Relaxed structures: InAs/In0.625Al0.375As0.75Sb0.25 on InAs0.75P0.25(001)

Each layer is strained to the substrate's lattice, and an alloy is one quasirandom cell.

Bulk In0.625Al0.375As0.75Sb0.25, strained in its (001) plane (6 Al, 12 As, 10 In and 4 Sb atoms), relaxed in r2SCAN+rVV10:
32
Lattice="8.5362 0 0 0 8.5362 0 0 0 12.0785" pbc="T T T"
In 0.03 8.507 0.617
In 8.523 4.304 0.719
In 4.205 8.495 0.799
In 4.291 4.314 0.906
As 2.073 0.001 2.316
As 2.091 4.27 2.274
As 6.451 4.377 2.383
Sb 6.437 8.437 2.433
In 2.117 2.179 3.832
In 2.115 6.36 3.831
In 6.412 2.253 3.934
Al 6.417 6.267 3.939
As 4.342 6.265 5.315
As 8.458 6.258 5.319
As 0.033 2.259 5.428
As 4.231 2.254 5.428
In 0.039 8.497 6.711
Al 0.001 4.293 6.817
Al 4.273 4.297 6.843
In 4.223 8.495 6.768
As 2.111 4.382 8.139
As 6.438 4.277 8.231
As 2.1 8.431 8.308
Sb 6.432 0.011 8.43
Al 2.032 6.352 9.644
In 2.06 2.19 9.659
Al 6.512 2.295 9.756
Al 6.509 6.26 9.752
As 0.033 6.353 11.121
Sb 4.237 6.352 11.128
Sb 4.347 2.183 11.249
As 8.471 2.184 11.228

A superlattice of the two layers (7 Al, 43 As, 41 In and 5 Sb atoms), relaxed in r2SCAN:
96
Lattice="8.5362 0 0 0 8.5362 0 0 0 36.5512" pbc="T T T"
In 4.288 8.51 0.742
In 0.008 4.281 0.814
In 4.254 4.282 0.764
In 8.51 8.511 0.791
As 2.146 4.281 2.325
As 6.385 4.264 2.31
As 2.144 8.509 2.278
As 6.385 8.528 2.325
In 2.139 2.114 3.816
In 6.391 2.132 3.846
In 2.139 6.411 3.857
In 6.392 6.393 3.851
As 0.005 2.128 5.358
As 4.257 2.128 5.375
As 4.267 6.402 5.392
As 8.533 6.402 5.375
In 4.265 0.001 6.918
In 8.535 0.002 6.905
In 0.002 4.261 6.899
In 4.263 4.261 6.911
As 2.129 0 8.445
As 6.404 0.001 8.441
As 2.129 4.267 8.442
As 6.404 4.266 8.436
In 2.131 2.136 9.975
In 6.402 2.134 9.971
In 2.131 6.4 9.976
In 6.403 6.402 9.972
As 4.269 2.136 11.502
As 8.533 2.136 11.505
As 4.268 6.404 11.507
As 8.534 6.404 11.511
In 0.006 0.006 13.04
In 4.262 0.005 13.04
In 4.276 4.267 13.038
In 8.525 4.267 13.04
As 2.134 0.015 14.583
As 6.403 0.007 14.563
As 2.133 4.261 14.555
As 6.401 4.269 14.587
In 6.403 2.124 16.113
In 2.134 2.154 16.121
In 2.132 6.391 16.08
In 6.405 6.42 16.104
As 0.011 6.41 17.626
As 4.257 6.412 17.615
As 4.273 2.142 17.651
As 8.532 2.143 17.657
In 4.301 4.293 19.162
In 8.507 4.291 19.18
In 0.061 8.532 19.175
In 4.204 8.531 19.163
As 2.145 4.267 20.636
As 2.14 0.006 20.776
As 6.394 4.36 20.763
Sb 6.393 8.452 20.861
In 2.152 2.205 22.239
In 2.15 6.336 22.227
In 6.387 2.265 22.349
Al 6.392 6.255 22.32
As 8.459 6.25 23.676
As 4.352 6.257 23.732
As 0.037 2.266 23.799
As 4.233 2.259 23.862
In 0.036 8.494 25.078
Al 0 4.296 25.187
In 4.226 8.49 25.176
Al 4.276 4.299 25.252
As 2.104 4.382 26.513
As 6.447 4.278 26.608
As 2.09 8.43 26.693
Sb 6.443 0.01 26.824
In 2.064 2.197 28.035
Al 2.029 6.344 28.015
Al 6.518 2.308 28.134
Al 6.515 6.248 28.129
As 0.037 6.33 29.488
Sb 4.236 6.324 29.493
Sb 4.352 2.209 29.627
As 8.475 2.206 29.6
In 0.021 8.504 31.009
In 8.535 4.308 31.199
In 4.207 8.49 31.201
In 4.277 4.322 31.4
As 2.064 8.531 32.683
As 2.081 4.269 32.796
Sb 6.443 8.422 32.815
As 6.458 4.389 32.866
In 2.099 2.104 34.269
In 6.427 2.213 34.338
In 2.096 6.426 34.276
Al 6.428 6.309 34.391
As 4.338 6.387 35.719
As 4.245 2.136 35.797
As 8.456 6.386 35.789
As 0.016 2.137 35.863
